Relaxed surfaces of BaIrAl4Si2 (P4/mmm)

Miller indices refer to the conventional cell with roughly a = 4.3 Å, c = 8.0 Å. A slab's termination, or an adsorbate's site, needn't be the most stable one. Unless it was free, the lattice is the bulk crystal's, which may come from another functional.

A (001) slab with Ba beyond the crystal's formula (Al8Ba3Ir2Si4), relaxed in r2SCAN:
17
Lattice="4.3022 0 0 0 4.3022 0 0 0 32.3694" pbc="T T F"
Ba 0 0 7.983
Si 2.151 2.151 9.089
Al 2.151 0 10.687
Al 0 2.151 10.687
Ir 0 0 12.049
Al 2.151 0 13.392
Al 0 2.151 13.392
Si 2.151 2.151 14.961
Ba 0 0 16.185
Si 2.151 2.151 17.409
Al 2.151 0 18.977
Al 0 2.151 18.977
Ir 0 0 20.32
Al 2.151 0 21.682
Al 0 2.151 21.682
Si 2.151 2.151 23.281
Ba 0 0 24.386

A (001) slab with Al4BaSi4 beyond the crystal's formula (Al8Ba2IrSi6), relaxed in r2SCAN:
17
Lattice="4.3022 0 0 0 4.3022 0 0 0 32.3694" pbc="T T F"
Si 0 0 7.967
Al 2.151 0 9.28
Al 0 2.151 9.28
Si 2.151 2.151 10.811
Ba 0 0 12.054
Si 2.151 2.151 13.265
Al 2.151 0 14.828
Al 0 2.151 14.828
Ir 0 0 16.185
Al 2.151 0 17.541
Al 0 2.151 17.541
Si 2.151 2.151 19.105
Ba 0 0 20.315
Si 2.151 2.151 21.558
Al 2.151 0 23.089
Al 0 2.151 23.089
Si 0 0 24.403
